Relaxed point defects in MgNi3P2 (C2/m)

Each is one defect in a periodic cell, named by the atoms that it adds and removes. Nearby atoms may have rearranged, and its site needn't be the most stable one. Unless it was free, the lattice is the bulk crystal's, which may come from another functional.

One interstitial Li atom (LiMg6Ni18P12), relaxed in r2SCAN with the lattice free:
37
Lattice="-0.0013 -7.1009 -0.0003 -7.4583 -5.327 -0.008 2.7479 3.5505 -8.642" pbc="T T T"
Mg 2.074 0.022 -8.368
Ni -0.037 -5.309 -8.342
Ni -0.012 -1.753 -8.318
P -2.096 -1.759 -7.467
P -2.005 -5.314 -7.394
Ni -3.462 -7.022 -7.002
Ni -3.451 -3.595 -7.007
P 1.523 -1.798 -6.684
P 1.523 1.84 -6.688
Mg -0.381 -3.515 -5.997
Ni -4.856 -8.857 -5.876
Mg -0.35 0.005 -5.947
Ni -4.933 -5.307 -5.798
Ni -2.431 -5.307 -5.264
Ni -2.423 -1.754 -5.304
P -3.874 -7.073 -4.763
P -3.878 -3.539 -4.777
Ni -6.068 -10.617 -4.328
Ni -6.064 -7.097 -4.323
P -0.78 -5.292 -3.889
P -0.788 -1.767 -3.904
Ni -2.238 -7.076 -3.366
Ni -2.232 -3.534 -3.385
Mg -4.295 -8.842 -2.811
Ni 0.256 -3.524 -2.755
Ni 0.206 0.014 -2.802
Mg -4.302 -5.322 -2.691
P -6.216 -10.686 -1.951
P -6.194 -7.028 -1.944
Ni -1.244 -5.293 -1.693
Ni -1.273 -1.764 -1.703
P -2.681 -3.535 -1.25
P -2.572 -7.074 -1.177
Li -5.931 -8.856 -0.656
Ni -4.598 -6.986 -0.32
Ni -4.639 -3.644 -0.325
Mg -7.436 -5.309 -0.017
